Relaxed structures from a DFT study of N on O's site in amorphous Ga-Zn oxide (Ga:Zn = 1:5)

They can include metastable forms and reference structures, such as a clean host or a free molecule. Learned potentials proposed many of the starting structures, and made any amorphous part.

A periodic cell (Ga12NO77Zn60, charge +1), relaxed in r2SCAN:
150
Lattice="12.2873 0 0 0 12.2873 0 0 0 12.2873" pbc="T T T"
Zn 8.215 0.551 0.025
Zn 10.118 3.291 0.018
Zn 6.611 10.389 0.009
Zn 11.397 5.878 0.074
O 7.156 8.552 0.138
O 0.988 6.286 0.449
O 9.795 7.048 0.373
Zn 2.292 12.034 0.368
Zn 11.428 0.657 0.461
O 4.936 11.006 0.528
Zn 3.772 9.618 0.72
O 3.586 1.159 0.912
O 8.724 2.252 0.951
O 4.182 6.05 1.041
Zn 8.741 5.52 1.073
O 12.232 8.895 1.105
O 1.65 3.447 1.162
Zn 2.42 5.213 1.34
O 10.635 4.657 1.415
Zn 9.182 10.29 1.404
O 7.671 11.545 1.472
O 10.545 11.606 1.529
Zn 5.544 4.751 1.723
Zn 1.398 7.689 1.692
Zn 10.662 7.964 1.861
O 7.163 5.942 2.015
Zn 7.191 7.971 2.023
O 2.972 8.629 2.026
Zn 4.601 12.162 2.008
Zn 12.106 10.537 2.107
O 1.601 11.408 2.101
Zn 2.895 2.39 2.25
Zn 12.159 3.433 2.156
O 11.774 1.546 2.263
O 8.98 8.78 2.61
Zn 4.26 7.235 2.699
O 5.611 8.635 2.85
Zn 8.593 2.669 2.865
O 4.352 3.561 2.936
O 5.884 0.939 3.011
O 2.434 6.227 3.14
Ga 7.267 12.035 3.218
Zn 10.448 0.321 3.287
Zn 0.835 0.462 3.344
Zn 2.396 10.03 3.281
Zn 10.601 5.213 3.536
O 11.141 7.077 3.549
O 7.052 3.542 3.643
O 0.289 4.536 3.687
O 3.98 11.15 3.664
Ga 5.577 2.52 3.907
O 10.066 3.413 3.883
O 11.797 11.309 3.885
O 8.622 0.805 3.982
O 2.239 1.645 3.966
Zn 7.072 5.483 4.001
Zn 0.745 6.483 4.118
Zn 3.593 4.98 4.157
Ga 5.223 9.818 4.186
O 5.192 6.062 4.319
Zn 9.432 8.006 4.342
O 1.412 8.905 4.494
O 6.841 10.732 4.464
Zn 1.27 3.242 4.739
O 8.629 6.283 4.768
Zn 3.254 0.265 5.017
Zn 0.376 10.271 5.326
Ga 10.641 2.871 5.51
O 4.943 2 5.597
O 4.532 8.869 5.613
O 2.778 4.126 5.681
O 10.566 0.953 5.76
Ga 8.686 1.087 5.914
Zn 4.968 6.987 6.012
O 1.199 12.114 5.952
O 0.697 6.508 6.063
Zn 2.293 8.222 6.096
O 12.265 3.146 6.192
O 8.99 8.815 6.16
Zn 7.588 10.317 6.227
O 8.949 2.911 6.391
O 4.153 11.592 6.513
Zn 8.224 6.778 6.593
Ga 3.812 2.971 6.725
Ga 11.848 0.112 6.804
Zn 11.341 6.386 6.81
O 11.382 10.613 6.791
N 7.537 0.013 6.92
Zn 5.619 0.518 6.881
Zn 1.93 5.343 7.038
O 3.259 6.812 7.115
O 6.44 6.66 7.267
Zn 4.673 9.847 7.318
Ga 10.184 9.426 7.447
O 1.857 9.583 7.405
Zn 2.372 11.478 7.388
O 2.657 1.794 7.526
O 9.725 5.751 7.554
Zn 0.865 2.491 7.782
O 6.633 9.557 7.786
Ga 9.075 3.965 7.926
O 11.254 8.024 8.04
O 4.377 4.027 8.092
Zn 5.912 5.06 8.328
O 7.959 0.198 8.353
O 12.114 0.877 8.508
O 1.25 4.269 8.595
Zn 0.514 9.094 8.65
O 5.25 0.924 8.755
O 10.469 3.24 8.824
O 7.572 4.223 8.861
Zn 6.166 7.902 8.87
Zn 3.248 7.336 8.995
O 9.494 10.157 8.969
O 4.386 8.927 9.072
Zn 7.627 10.489 9.075
Zn 3.428 1.189 9.256
Zn 10.334 6.866 9.334
O 2.543 11.732 9.312
Zn 3.034 4.109 9.516
Zn 11.883 4.243 9.68
Ga 6.667 0.617 9.788
Zn 10.722 1.653 9.828
O 5.936 6.305 10.031
O 8.607 7.368 9.954
Zn 3.089 9.979 10.012
Zn 0.767 12.093 9.956
O 1.604 8.283 10.072
O 12.049 10.402 10.182
Zn 7.769 5.596 10.262
O 3.107 5.873 10.326
O 11.692 6.016 10.414
Ga 10.266 10.833 10.502
O 3.024 2.519 10.661
O 7.246 11.363 10.719
Zn 1.334 6.507 10.817
O 10.025 0.334 11.066
O 11.699 2.947 11.24
O 6.617 1.557 11.361
Zn 4.756 5.788 11.478
O 8.637 4.558 11.648
Ga 8.738 8.174 11.593
Zn 0.683 9.359 11.608
O 0.791 0.606 11.731
Zn 1.34 2.509 11.751
O 9.635 9.756 11.828
O 2.398 10.274 11.788
Zn 4.587 2.246 11.91
Zn 7.287 3.251 11.948
O 5.496 3.941 12.213

A periodic cell (Ga12NO77Zn60, charge +1), relaxed in HSE06:
150
Lattice="12.2873 0 0 0 12.2873 0 0 0 12.2873" pbc="T T T"
Zn 8.206 0.565 0.033
Zn 10.103 3.304 0.011
Zn 6.608 10.4 0.002
Zn 11.403 5.89 0.07
O 7.172 8.566 0.145
Zn 11.424 0.653 0.438
O 0.991 6.292 0.45
O 9.805 7.055 0.382
Zn 2.303 12.024 0.358
O 4.94 10.981 0.565
Zn 3.764 9.598 0.7
O 3.598 1.15 0.908
O 8.717 2.262 0.955
O 4.187 6.045 1.049
O 1.675 3.44 1.142
Zn 8.737 5.536 1.053
O 12.242 8.885 1.126
Zn 2.42 5.217 1.33
O 10.647 4.653 1.403
Zn 9.176 10.294 1.393
O 7.678 11.558 1.48
O 10.552 11.597 1.513
Zn 5.546 4.748 1.728
Zn 1.403 7.677 1.725
Zn 10.669 7.961 1.881
O 7.168 5.948 2.014
Zn 7.197 7.979 2.025
O 2.982 8.624 2.029
Zn 4.606 12.159 2.018
Zn 12.191 3.422 2.112
Zn 12.112 10.546 2.098
O 1.61 11.397 2.092
O 11.768 1.547 2.235
Zn 2.909 2.382 2.242
O 8.997 8.788 2.612
Zn 4.267 7.237 2.7
Zn 8.58 2.674 2.876
O 4.345 3.558 2.942
O 5.622 8.632 2.867
O 5.886 0.94 3.026
O 2.397 6.232 3.128
Ga 7.268 12.04 3.224
Zn 10.44 0.326 3.254
Zn 0.833 0.469 3.297
Zn 2.414 10.025 3.277
Zn 10.64 5.169 3.484
O 7.032 3.555 3.621
O 11.131 7.04 3.557
O 0.302 4.485 3.672
O 3.987 11.147 3.676
Ga 5.573 2.525 3.908
O 10.055 3.404 3.897
O 11.792 11.338 3.871
O 8.624 0.802 3.988
O 2.24 1.626 3.954
Zn 7.051 5.494 3.999
Zn 3.573 4.985 4.139
Zn 0.726 6.417 4.141
Ga 5.231 9.819 4.188
O 5.162 6.069 4.314
Zn 9.413 7.992 4.342
O 1.419 8.946 4.52
O 6.845 10.735 4.459
Zn 1.274 3.204 4.752
O 8.565 6.319 4.796
Zn 3.233 0.241 5.025
Zn 0.353 10.305 5.299
Ga 10.636 2.853 5.512
O 4.969 2.034 5.606
O 4.545 8.879 5.616
O 2.773 4.125 5.67
O 10.558 0.944 5.783
Ga 8.687 1.082 5.919
Zn 4.953 6.992 6.014
O 1.199 12.11 5.968
O 0.682 6.497 6.068
Zn 2.28 8.246 6.116
O 12.259 3.116 6.186
O 9.003 8.836 6.165
Zn 7.584 10.324 6.227
O 8.954 2.904 6.396
O 4.154 11.598 6.526
Zn 8.206 6.798 6.617
Ga 3.817 2.987 6.714
Ga 11.85 0.112 6.813
Zn 11.326 6.408 6.816
O 11.404 10.611 6.806
N 7.538 0.022 6.932
Zn 5.616 0.539 6.879
Zn 1.93 5.342 7.031
O 3.242 6.819 7.115
O 6.417 6.664 7.277
Zn 4.686 9.847 7.322
Ga 10.189 9.438 7.447
Zn 2.373 11.464 7.394
O 2.667 1.81 7.509
O 1.906 9.566 7.484
O 9.716 5.755 7.559
Zn 0.876 2.492 7.776
O 6.64 9.557 7.792
Ga 9.074 3.968 7.92
O 11.246 8.034 8.045
O 4.369 4.044 8.078
O 7.947 0.199 8.338
Zn 5.912 5.059 8.338
O 12.119 0.877 8.509
O 1.243 4.266 8.593
Zn 0.503 9.093 8.669
O 5.262 0.946 8.755
O 10.454 3.244 8.829
O 7.575 4.227 8.852
Zn 6.144 7.897 8.874
Zn 3.233 7.346 8.994
O 9.509 10.179 8.964
O 4.393 8.92 9.085
Zn 7.643 10.495 9.066
Zn 3.436 1.195 9.232
Zn 10.338 6.865 9.338
O 2.544 11.749 9.314
Zn 3.031 4.11 9.502
Zn 11.875 4.233 9.682
Ga 6.669 0.616 9.782
Zn 10.729 1.651 9.818
O 5.94 6.3 10.043
O 8.622 7.368 9.975
Zn 3.067 9.98 9.978
Zn 0.768 12.087 9.957
O 1.592 8.272 10.086
O 12.049 10.402 10.198
Zn 7.772 5.6 10.251
O 3.108 5.869 10.323
O 11.693 6.005 10.412
Ga 10.269 10.835 10.505
O 3.032 2.519 10.649
O 7.224 11.359 10.703
Zn 1.337 6.497 10.822
O 10.025 0.332 11.059
O 11.692 2.932 11.243
O 6.637 1.557 11.347
Zn 4.751 5.779 11.479
O 8.627 4.561 11.647
Ga 8.746 8.177 11.605
Zn 0.692 9.353 11.62
O 0.8 0.599 11.73
Zn 1.349 2.495 11.739
O 9.636 9.757 11.821
O 2.41 10.265 11.773
Zn 4.584 2.246 11.902
Zn 7.283 3.25 11.957
O 5.495 3.934 12.224

A periodic cell (Ga12NO77Zn60, net moment 1 μB), relaxed in r2SCAN:
150
Lattice="12.2873 0 0 0 12.2873 0 0 0 12.2873" pbc="T T T"
Zn 10.156 3.307 0.021
Zn 8.311 0.603 0.119
Zn 11.411 5.783 0.055
O 7.158 8.582 0.107
O 9.814 7.033 0.336
Zn 11.461 0.671 0.4
O 0.999 6.245 0.449
Zn 2.322 12.026 0.351
O 4.943 10.955 0.498
Zn 3.764 9.582 0.7
O 3.631 1.132 0.913
O 8.766 2.32 0.943
Zn 8.766 5.519 1.114
O 4.186 6.019 1.054
O 12.231 8.868 1.082
O 1.723 3.423 1.219
Zn 9.212 10.264 1.347
Zn 2.436 5.192 1.356
O 7.687 11.51 1.373
O 10.628 11.53 1.421
O 10.619 4.682 1.493
Zn 5.569 4.722 1.745
Zn 1.392 7.668 1.66
Zn 10.684 7.901 1.847
O 7.167 5.961 2.01
Zn 7.19 7.984 1.982
O 2.952 8.611 2.02
Zn 4.668 12.125 1.975
Zn 12.194 3.43 2.11
Zn 12.155 10.513 2.089
O 1.627 11.402 2.091
O 11.793 1.543 2.199
Zn 2.94 2.338 2.275
O 9.008 8.757 2.565
Zn 4.227 7.19 2.709
O 5.577 8.563 2.795
Zn 8.601 2.601 2.913
O 5.905 0.885 3.04
O 4.363 3.527 2.956
Zn 10.435 0.269 3.138
O 2.426 6.207 3.164
Ga 7.348 12.012 3.174
Zn 0.832 0.477 3.299
Zn 2.413 10.025 3.275
O 7.029 3.558 3.558
Zn 10.617 5.133 3.582
O 11.137 7.027 3.556
O 4.012 11.123 3.636
O 8.724 0.778 3.694
O 0.294 4.481 3.697
Ga 5.61 2.484 3.909
O 11.795 11.349 3.86
O 2.253 1.599 3.975
O 10.024 3.372 3.986
Zn 7.055 5.482 3.991
Zn 0.729 6.416 4.123
Ga 5.242 9.77 4.115
Zn 3.565 4.919 4.167
O 5.161 6.015 4.331
Zn 9.433 7.976 4.305
O 6.913 10.576 4.266
O 1.412 8.963 4.522
Zn 1.186 3.149 4.773
O 8.581 6.302 4.784
Zn 3.329 0.255 4.965
Zn 0.376 10.351 5.302
O 4.906 1.987 5.587
Ga 10.447 2.653 5.577
O 4.535 8.857 5.564
O 2.703 4.085 5.685
Zn 4.947 6.975 5.999
O 1.134 12.155 5.997
O 0.672 6.516 6.07
Zn 2.279 8.26 6.103
O 9.023 8.814 6.134
Zn 7.603 10.252 6.077
O 10.281 0.834 6.165
O 12.163 2.832 6.151
O 4.107 11.6 6.516
N 7.38 12.148 6.545
O 8.862 2.964 6.578
Zn 8.198 6.798 6.603
Ga 3.774 2.954 6.717
Zn 11.324 6.475 6.842
Ga 11.806 0.107 6.881
Zn 5.597 0.491 6.875
O 11.502 10.552 6.883
Ga 8.627 1.136 7.03
Zn 1.923 5.353 7.035
O 3.236 6.829 7.105
O 6.409 6.632 7.259
Zn 4.605 9.827 7.28
Ga 10.159 9.476 7.446
Zn 2.342 11.57 7.405
O 1.997 9.606 7.485
O 2.666 1.784 7.593
O 9.713 5.832 7.587
O 6.606 9.481 7.668
Zn 0.833 2.46 7.8
Ga 9.105 4.074 8.045
O 4.365 4.035 8.059
O 11.217 8.088 8.089
Zn 5.91 5.038 8.345
O 12.03 0.893 8.582
O 1.251 4.248 8.56
Zn 0.503 9.186 8.602
O 5.421 0.94 8.765
Zn 6.105 7.867 8.842
O 9.411 10.421 8.837
O 8.466 1.159 8.874
O 10.493 3.332 8.944
O 7.571 4.297 8.938
Zn 3.206 7.369 8.988
Zn 7.492 10.358 9.021
O 4.392 8.934 9.075
Zn 3.568 1.179 9.276
O 2.555 11.786 9.339
Zn 10.329 6.885 9.371
Zn 3.033 4.106 9.5
Zn 10.308 1.559 9.605
Ga 6.888 0.775 9.818
Zn 11.963 4.229 9.765
O 8.581 7.423 9.922
O 5.903 6.314 10.048
O 1.572 8.307 10.041
Zn 3.054 9.997 9.973
Zn 0.753 12.163 9.964
O 12.013 10.452 10.157
Zn 7.738 5.657 10.332
O 3.084 5.879 10.309
O 11.703 6.056 10.405
Ga 10.217 10.887 10.458
O 7.232 11.354 10.554
O 3.103 2.531 10.662
Zn 1.322 6.543 10.822
O 10.05 0.363 11.145
O 6.644 1.535 11.472
O 11.861 3.242 11.466
Zn 4.729 5.767 11.485
Ga 8.739 8.165 11.591
Zn 0.642 9.386 11.574
O 0.851 0.658 11.729
O 8.653 4.596 11.663
O 9.629 9.752 11.745
Zn 1.418 2.548 11.771
O 2.383 10.258 11.776
Zn 4.647 2.225 11.93
Zn 7.322 3.268 11.983
O 5.52 3.948 12.218
Zn 6.638 10.444 12.194

A periodic cell (Ga12NO77Zn60, net moment 1 μB), relaxed in HSE06:
150
Lattice="12.2873 0 0 0 12.2873 0 0 0 12.2873" pbc="T T T"
Zn 10.142 3.327 0.012
Zn 8.307 0.617 0.126
Zn 11.415 5.821 0.061
O 7.17 8.592 0.113
Zn 2.341 12.01 0.346
Zn 11.472 0.67 0.381
O 1.004 6.259 0.449
O 9.819 7.046 0.354
O 4.949 10.938 0.526
Zn 3.767 9.562 0.683
O 3.642 1.127 0.911
O 8.756 2.332 0.948
Zn 8.765 5.529 1.099
O 4.187 6.021 1.057
O 12.247 8.858 1.105
O 1.745 3.421 1.192
Zn 2.433 5.199 1.344
Zn 9.211 10.274 1.343
O 7.693 11.52 1.378
O 10.643 11.523 1.405
O 10.634 4.681 1.473
Zn 5.565 4.728 1.744
Zn 1.403 7.658 1.7
Zn 10.69 7.91 1.871
O 7.172 5.96 2.013
Zn 7.198 7.987 1.984
O 2.969 8.611 2.025
Zn 4.676 12.127 1.981
Zn 12.222 3.421 2.064
Zn 12.164 10.52 2.086
O 1.642 11.389 2.085
O 11.801 1.542 2.178
Zn 2.949 2.337 2.264
O 9.022 8.769 2.571
Zn 4.236 7.192 2.708
O 5.594 8.56 2.812
Zn 8.589 2.599 2.927
O 4.359 3.528 2.958
Zn 10.442 0.276 3.106
O 5.91 0.889 3.05
O 2.39 6.216 3.147
Ga 7.351 12.017 3.177
Zn 0.839 0.474 3.268
Zn 2.434 10.021 3.276
Zn 10.65 5.093 3.54
O 7.018 3.562 3.567
O 11.124 6.996 3.565
O 4.027 11.123 3.644
O 8.733 0.771 3.683
O 0.307 4.437 3.677
O 11.797 11.366 3.849
Ga 5.605 2.489 3.907
O 2.258 1.586 3.962
O 10.011 3.369 4.001
Zn 7.034 5.487 3.992
Zn 3.543 4.925 4.147
Zn 0.711 6.36 4.144
Ga 5.255 9.772 4.115
O 5.13 6.022 4.324
Zn 9.416 7.963 4.307
O 6.916 10.589 4.269
O 1.419 8.997 4.54
Zn 1.185 3.117 4.779
O 8.52 6.338 4.808
Zn 3.348 0.254 4.961
Zn 0.361 10.377 5.294
O 4.906 2.002 5.583
Ga 10.439 2.647 5.583
O 4.551 8.868 5.566
O 2.695 4.086 5.673
Zn 4.931 6.98 5.997
O 1.12 12.165 6.013
O 12.153 2.819 6.147
O 0.653 6.496 6.073
Zn 2.269 8.28 6.115
O 9.033 8.827 6.145
Zn 7.603 10.252 6.077
O 10.273 0.838 6.183
O 4.107 11.605 6.525
O 8.861 2.963 6.587
Zn 8.181 6.817 6.625
N 7.379 12.159 6.552
Ga 3.772 2.969 6.705
Zn 11.307 6.491 6.846
Ga 11.796 0.108 6.889
Zn 5.586 0.513 6.88
O 11.494 10.558 6.881
Ga 8.626 1.144 7.043
Zn 1.916 5.349 7.03
O 3.216 6.834 7.102
O 6.386 6.64 7.265
Zn 4.634 9.834 7.278
Zn 2.337 11.553 7.394
Ga 10.163 9.482 7.451
O 1.988 9.599 7.52
O 2.672 1.802 7.581
O 9.702 5.835 7.593
O 6.62 9.49 7.682
Zn 0.836 2.459 7.79
O 4.361 4.048 8.04
Ga 9.1 4.08 8.044
O 11.209 8.091 8.095
Zn 5.907 5.044 8.349
O 12.029 0.892 8.583
O 1.241 4.242 8.564
Zn 0.49 9.178 8.627
O 5.428 0.955 8.77
Zn 6.084 7.867 8.842
O 9.432 10.423 8.847
O 8.465 1.153 8.879
O 10.478 3.337 8.944
O 7.569 4.302 8.931
Zn 3.193 7.372 8.985
Zn 7.522 10.369 9.024
O 4.389 8.931 9.07
Zn 3.567 1.179 9.254
O 2.551 11.793 9.326
Zn 10.334 6.876 9.374
Zn 3.03 4.099 9.481
Zn 10.313 1.558 9.6
Ga 6.887 0.78 9.821
Zn 11.953 4.209 9.778
O 8.599 7.417 9.947
Zn 3.039 10 9.941
Zn 0.754 12.157 9.961
O 5.902 6.316 10.055
O 1.564 8.291 10.051
O 12.018 10.447 10.175
Zn 7.735 5.66 10.321
O 3.086 5.87 10.302
O 11.704 6.037 10.409
Ga 10.229 10.888 10.47
O 7.209 11.359 10.548
O 3.113 2.527 10.65
Zn 1.328 6.526 10.823
O 10.051 0.359 11.142
O 6.649 1.539 11.468
O 11.845 3.17 11.452
Zn 4.723 5.758 11.482
Ga 8.746 8.169 11.603
Zn 0.66 9.378 11.588
O 0.871 0.637 11.727
O 8.643 4.602 11.662
O 9.627 9.754 11.743
Zn 1.428 2.524 11.759
O 2.404 10.244 11.761
Zn 4.649 2.224 11.921
Zn 7.318 3.269 11.999
O 5.518 3.947 12.226
Zn 6.639 10.455 12.196

A periodic cell (Ga12NO77Zn60, charge -1), relaxed in r2SCAN:
150
Lattice="12.2873 0 0 0 12.2873 0 0 0 12.2873" pbc="T T T"
Zn 11.44 5.794 0.082
O 7.148 8.498 0.055
Zn 8.272 0.631 0.189
O 4.93 10.907 0.313
O 9.852 7.035 0.357
Zn 11.497 0.61 0.458
O 1.031 6.227 0.463
Zn 2.454 12.033 0.468
Zn 3.776 9.579 0.713
O 8.776 2.367 0.895
O 3.879 1.059 0.986
Zn 8.807 5.495 1.095
O 4.19 5.963 1.064
O 12.252 8.873 1.084
O 1.778 3.347 1.238
O 7.454 11.553 1.219
Zn 2.438 5.14 1.37
O 10.662 4.641 1.474
Zn 8.993 10.42 1.474
O 10.578 11.505 1.457
Zn 5.612 4.688 1.732
Zn 1.389 7.66 1.68
Zn 5.293 12.06 1.816
Zn 7.229 7.949 1.936
Zn 10.677 7.976 1.854
O 7.211 5.933 1.992
O 2.974 8.576 1.999
Zn 12.236 3.349 2.112
Zn 12.142 10.518 2.106
O 1.62 11.401 2.144
O 11.833 1.478 2.279
Zn 3.018 2.236 2.262
O 9.006 8.783 2.56
Zn 4.217 7.136 2.692
O 5.622 8.422 2.797
Zn 8.61 2.608 2.856
O 4.356 3.537 2.954
Zn 10.431 0.226 3.188
O 2.413 6.192 3.164
Zn 2.472 10.019 3.26
Zn 0.869 0.41 3.475
O 5.788 0.803 3.47
O 7.023 3.576 3.476
Zn 10.668 5.098 3.529
O 11.117 7.001 3.539
O 4.163 10.985 3.46
O 8.706 0.798 3.578
O 0.334 4.421 3.682
O 11.766 11.284 3.897
O 2.369 1.541 3.987
Ga 5.596 2.587 3.982
O 9.995 3.389 3.989
Zn 7.051 5.502 3.978
Zn 0.712 6.379 4.116
Ga 5.312 9.655 4.086
Zn 3.532 4.898 4.178
Zn 9.378 7.986 4.302
O 6.987 10.394 4.308
Ga 7.276 12.248 4.302
O 5.15 5.954 4.373
O 1.423 8.98 4.493
Zn 3.778 0.244 4.654
Zn 1.214 3.072 4.78
O 8.512 6.353 4.824
Zn 0.426 10.363 5.357
O 4.506 8.818 5.548
Ga 10.426 2.664 5.582
O 4.981 2.142 5.689
O 2.674 4.079 5.708
O 0.638 6.494 6.048
Zn 4.931 6.945 6.015
O 1.008 12.247 5.98
Zn 2.321 8.284 6.053
O 10.245 0.846 6.178
O 12.142 2.879 6.151
O 9.027 8.79 6.202
Zn 7.569 10.226 6.174
N 7.35 12.266 6.22
O 4.138 11.649 6.402
O 8.847 2.987 6.586
Zn 8.176 6.831 6.651
Ga 3.751 2.978 6.77
Zn 11.297 6.47 6.831
Ga 11.734 0.095 6.931
Zn 5.625 0.509 6.915
O 11.513 10.533 6.942
Ga 8.55 1.135 6.997
Zn 1.884 5.359 7.038
O 3.195 6.84 7.109
Zn 4.497 9.859 7.236
O 6.38 6.636 7.293
Zn 2.371 11.767 7.277
O 2.014 9.719 7.359
Ga 10.179 9.439 7.495
O 2.645 1.783 7.622
O 9.7 5.839 7.61
O 6.534 9.49 7.672
Zn 0.799 2.455 7.794
O 4.324 4.07 8.113
Ga 9.088 4.079 8.06
O 11.281 8.073 8.1
Zn 5.889 5.045 8.385
Zn 0.56 9.266 8.543
O 12.011 0.9 8.618
O 1.243 4.241 8.568
O 5.399 0.955 8.774
O 8.45 1.147 8.84
Zn 6.019 7.893 8.841
O 9.426 10.395 8.873
O 10.464 3.341 8.982
O 7.557 4.312 8.966
Zn 3.156 7.394 8.986
Zn 7.515 10.319 8.988
O 4.332 8.968 9.05
Zn 3.555 1.184 9.311
O 2.533 11.8 9.275
Zn 10.384 6.888 9.386
Zn 3 4.123 9.549
Zn 10.28 1.547 9.605
Ga 6.885 0.763 9.801
Zn 11.963 4.222 9.771
O 8.65 7.454 9.93
O 1.567 8.34 10.005
Zn 3.079 10.069 10.009
Zn 0.765 12.172 10.009
O 5.908 6.352 10.064
O 12.004 10.468 10.172
Zn 7.76 5.724 10.315
O 3.083 5.909 10.326
O 11.734 6.047 10.43
Ga 10.206 10.893 10.512
O 7.2 11.341 10.471
O 3.117 2.532 10.698
Zn 1.327 6.59 10.842
O 10.071 0.378 11.165
O 6.653 1.572 11.428
O 11.902 3.212 11.453
Zn 4.738 5.778 11.493
O 8.703 4.632 11.617
Ga 8.789 8.181 11.612
Zn 0.645 9.425 11.577
O 0.915 0.612 11.806
Zn 1.428 2.511 11.783
O 9.586 9.8 11.819
O 2.372 10.287 11.795
Zn 4.694 2.227 11.933
Zn 7.359 3.308 11.864
Zn 6.664 10.369 12.079
O 5.558 3.967 12.185
Zn 10.19 3.297 12.264

A periodic cell (Ga12NO77Zn60, charge -1), relaxed in HSE06:
150
Lattice="12.2873 0 0 0 12.2873 0 0 0 12.2873" pbc="T T T"
Zn 11.437 5.821 0.084
O 7.149 8.517 0.06
Zn 8.259 0.647 0.192
Zn 11.505 0.614 0.422
O 9.847 7.048 0.361
O 4.925 10.901 0.368
Zn 2.483 12.015 0.44
O 1.029 6.236 0.462
Zn 3.777 9.546 0.695
O 8.76 2.378 0.905
O 3.88 1.067 0.98
Zn 8.798 5.513 1.083
O 4.189 5.973 1.068
O 12.262 8.861 1.099
O 1.798 3.353 1.219
O 7.483 11.551 1.21
Zn 2.436 5.152 1.362
O 10.6 11.498 1.432
O 10.661 4.65 1.463
Zn 9.011 10.417 1.455
Zn 5.603 4.7 1.737
Zn 1.394 7.65 1.709
Zn 7.22 7.963 1.938
Zn 10.677 7.974 1.865
Zn 5.259 12.065 1.852
O 7.208 5.94 1.999
O 2.978 8.576 2.01
Zn 12.255 3.358 2.065
Zn 12.156 10.523 2.092
O 1.638 11.387 2.114
O 11.829 1.493 2.231
Zn 3.028 2.244 2.257
O 9.012 8.788 2.562
Zn 4.219 7.142 2.7
O 5.621 8.437 2.813
Zn 8.594 2.602 2.877
O 4.356 3.539 2.96
Zn 10.436 0.236 3.142
O 2.382 6.198 3.156
Zn 2.486 10.025 3.255
Zn 0.871 0.429 3.382
O 5.816 0.816 3.463
O 7.014 3.581 3.499
Zn 10.68 5.069 3.506
O 11.11 6.981 3.54
O 4.163 11.005 3.5
O 8.718 0.789 3.585
O 0.333 4.388 3.666
O 11.784 11.322 3.872
O 2.354 1.536 3.972
Ga 5.592 2.584 3.98
O 9.986 3.381 4.005
Zn 7.034 5.509 3.981
Zn 0.693 6.327 4.138
Ga 5.312 9.667 4.096
Zn 3.517 4.905 4.165
Zn 9.372 7.975 4.299
O 6.983 10.403 4.314
Ga 7.283 12.25 4.303
O 5.124 5.97 4.366
O 1.441 9.024 4.52
Zn 3.739 0.248 4.698
Zn 1.207 3.056 4.785
O 8.479 6.372 4.836
Zn 0.407 10.397 5.335
Ga 10.422 2.653 5.587
O 4.516 8.828 5.561
O 4.957 2.136 5.674
O 2.667 4.08 5.697
Zn 4.918 6.946 6.021
O 1.019 12.238 6.015
O 12.135 2.861 6.149
O 0.611 6.461 6.053
Zn 2.345 8.332 6.07
O 10.247 0.844 6.194
O 9.036 8.797 6.205
Zn 7.575 10.229 6.17
N 7.352 12.271 6.219
O 4.141 11.646 6.432
O 8.854 2.978 6.598
Zn 8.169 6.839 6.66
Ga 3.746 2.989 6.758
Zn 11.279 6.478 6.843
Ga 11.737 0.092 6.936
Zn 5.626 0.526 6.908
O 11.503 10.535 6.925
Ga 8.553 1.129 6.997
Zn 1.878 5.357 7.032
O 3.179 6.846 7.106
Zn 4.558 9.862 7.249
O 6.369 6.638 7.294
Zn 2.368 11.72 7.298
O 2.02 9.7 7.431
Ga 10.184 9.445 7.491
O 2.649 1.804 7.618
O 9.687 5.835 7.621
O 6.564 9.491 7.687
Zn 0.803 2.452 7.787
O 4.323 4.084 8.087
Ga 9.086 4.074 8.064
O 11.265 8.074 8.107
Zn 5.892 5.044 8.387
O 12.013 0.894 8.617
O 1.23 4.237 8.573
Zn 0.544 9.24 8.572
O 5.411 0.992 8.763
O 8.449 1.128 8.835
Zn 6.024 7.883 8.846
O 9.451 10.4 8.877
O 10.45 3.339 8.995
O 7.557 4.307 8.961
Zn 3.152 7.394 8.985
Zn 7.551 10.335 8.992
O 4.349 8.953 9.053
Zn 3.563 1.193 9.287
O 2.545 11.811 9.284
Zn 10.379 6.882 9.393
Zn 2.999 4.115 9.524
Zn 10.281 1.533 9.585
Ga 6.881 0.771 9.795
Zn 11.954 4.2 9.791
O 8.651 7.45 9.948
O 1.561 8.312 10.019
Zn 3.071 10.062 9.971
Zn 0.771 12.165 10.003
O 5.909 6.344 10.069
O 12.018 10.459 10.184
Zn 7.757 5.719 10.306
O 3.086 5.895 10.32
O 11.728 6.029 10.431
Ga 10.228 10.89 10.516
O 7.14 11.345 10.454
O 3.128 2.533 10.686
Zn 1.33 6.561 10.84
O 10.08 0.371 11.152
O 6.659 1.58 11.416
O 11.893 3.175 11.467
Zn 4.731 5.768 11.492
O 8.692 4.636 11.621
Ga 8.78 8.187 11.619
Zn 0.668 9.409 11.587
O 0.938 0.599 11.796
Zn 1.441 2.496 11.777
O 9.586 9.797 11.802
O 2.4 10.261 11.773
Zn 4.697 2.229 11.923
Zn 7.352 3.31 11.889
Zn 6.654 10.397 12.089
O 5.555 3.968 12.2
Zn 10.172 3.318 12.267
